Relaxed point defects in BiSiTe3 (P-31m)

Each is one defect in a periodic cell, named by the atoms that it adds and removes. Nearby atoms may have rearranged, and its site needn't be the most stable one. Unless it was free, the lattice is the bulk crystal's, which may come from another functional.

One interstitial H atom (Bi10HSi10Te30, charge +1), relaxed in r2SCAN+rVV10:
51
Lattice="7.2938 0 -7.3057 0 12.6333 0 10.9408 6.3167 7.3057" pbc="T T T"
Bi 7.303 4.219 -7.272
Si 7.239 12.636 -6.114
Te 6.086 2.076 -5.286
Te 9.821 4.26 -5.328
Te 6.026 6.325 -5.281
Te 9.766 8.401 -5.317
Te 6.089 10.553 -5.297
Te 9.643 12.648 -5.25
H 9.198 11.614 -3.732
Te 8.506 10.645 -2.074
Te 4.845 4.298 -2.004
Te 12.158 4.29 -2.008
Te 8.58 6.331 -2.003
Te 4.847 8.409 -1.979
Te 12.15 8.411 -1.988
Te 12.231 12.647 -1.985
Te 4.916 12.661 -2.029
Te 8.51 14.768 -2.009
Si 10.963 6.339 -1.159
Si 3.62 6.352 -1.154
Si 7.301 12.705 -1.21
Si 14.613 12.643 -1.145
Bi 3.728 2.217 -0.119
Bi 7.379 4.217 0.019
Bi 7.312 8.373 0.034
Bi 14.596 8.423 0
Bi 3.689 10.509 -0.021
Bi 11 10.547 0.022
Bi 10.975 14.746 -0.003
Bi 18.222 14.751 0.003
Bi 14.585 16.861 0.001
Si 7.324 12.648 1.106
Si 10.957 6.335 1.154
Si 3.666 6.354 1.157
Si 14.591 12.648 1.169
Te 6.121 14.7 1.949
Te 9.769 4.26 1.987
Te 13.328 6.329 2.005
Te 6.068 6.373 1.977
Te 9.757 8.388 1.996
Te 6.13 10.593 1.966
Te 13.388 10.574 1.99
Te 9.687 12.662 1.981
Te 13.394 14.702 2.004
Te 8.574 6.326 5.335
Te 12.106 8.408 5.326
Te 8.511 10.586 5.331
Te 12.187 12.639 5.324
Te 8.489 14.722 5.327
Te 12.125 16.899 5.332
Si 10.952 6.326 6.18

One interstitial H atom (Bi10HSi10Te30, charge -1), loosely relaxed in r2SCAN+rVV10:
51
Lattice="7.2938 0 -7.3057 0 12.6333 0 10.9408 6.3167 7.3057" pbc="T T T"
Bi 7.285 4.227 -7.286
Bi 7.291 8.405 -7.251
Si 7.31 12.642 -5.568
Te 5.99 2.242 -5.312
Te 9.773 4.246 -5.327
Te 5.982 6.304 -5.276
Te 9.803 8.376 -5.326
Te 6.017 10.4 -5.29
Te 9.911 12.6 -5.32
H 7.327 12.675 -4.068
Te 12.174 4.275 -2.052
Te 8.584 6.33 -2.065
Te 12.161 8.384 -2.065
Te 8.482 10.567 -2.063
Te 8.496 14.704 -2.078
Te 4.81 4.258 -2.027
Te 4.845 8.364 -2.029
Te 12.248 12.648 -2.041
Te 4.903 12.652 -2.033
Si 3.639 6.315 -1.181
Si 10.971 6.326 -1.231
Si 7.301 12.637 -1.244
Si 14.604 12.636 -1.133
Bi 7.304 4.22 -0.099
Bi 7.303 8.427 -0.07
Bi 10.955 10.529 -0.083
Bi 10.95 14.759 -0.079
Bi 3.67 2.09 0.018
Bi 14.598 8.437 0.018
Bi 3.677 10.545 -0.029
Bi 14.609 16.833 0.049
Si 3.672 6.312 1.13
Si 10.957 6.325 1.085
Si 7.337 12.639 1.073
Si 14.551 12.629 1.182
Te 9.752 4.268 1.917
Te 6.073 6.305 1.929
Te 9.77 8.377 1.928
Te 6.187 10.563 1.937
Te 9.715 12.634 1.909
Te 13.309 6.322 1.999
Te 13.308 10.587 1.987
Te 6.21 14.71 1.95
Te 13.325 14.679 1.995
Te 8.498 10.582 5.314
Te 12.205 12.651 5.299
Te 8.514 14.696 5.348
Te 8.657 6.321 5.493
Te 12.092 8.308 5.494
Te 12.066 16.965 5.5
Si 10.945 6.322 6.627

One interstitial H atom (Bi10HSi10Te30, atomic moments summing to 0.6 μB), relaxed in r2SCAN+rVV10:
51
Lattice="7.2938 0 -7.3057 0 12.6333 0 10.9408 6.3167 7.3057" pbc="T T T"
Si 7.308 12.665 -6.126
Te 6.115 2.087 -5.298
Te 9.783 4.247 -5.345
Te 6.039 6.338 -5.304
Te 9.785 8.395 -5.342
Te 6.124 10.584 -5.319
Te 9.696 12.673 -5.222
H 9.069 11.663 -3.686
Te 4.893 4.361 -2.078
Te 4.94 12.656 -2.057
Te 12.156 4.276 -1.994
Te 8.579 6.338 -1.996
Te 12.15 8.401 -1.977
Te 4.855 8.452 -1.97
Te 8.494 10.581 -2.045
Te 12.213 12.637 -1.982
Te 8.503 14.736 -1.985
Si 10.957 6.33 -1.157
Si 3.672 6.361 -1.172
Si 14.597 12.643 -1.15
Si 7.306 12.663 -1.191
Bi 3.668 2.111 -0.087
Bi 0.028 4.232 0.019
Bi 7.291 4.24 0.002
Bi 0.008 8.432 -0.001
Bi 7.332 8.427 0.036
Bi 14.597 8.433 0.008
Bi 10.961 10.533 0.025
Bi 3.685 10.565 -0.026
Bi 10.955 14.757 -0.004
Bi 14.598 16.86 0.007
Si 3.672 6.323 1.145
Si 7.307 12.626 1.125
Si 10.951 6.318 1.158
Si 14.595 12.651 1.164
Te 6.103 14.681 1.946
Te 9.753 4.25 1.98
Te 6.034 6.298 2.035
Te 13.33 6.324 1.999
Te 9.763 8.365 2.019
Te 6.115 10.575 1.984
Te 13.387 10.583 1.993
Te 9.681 12.65 1.979
Te 13.408 14.705 2.003
Te 8.589 6.33 5.348
Te 12.125 8.436 5.294
Te 8.495 10.589 5.325
Te 12.221 12.654 5.321
Te 8.484 14.717 5.324
Te 12.139 16.92 5.323
Si 10.983 6.358 6.167
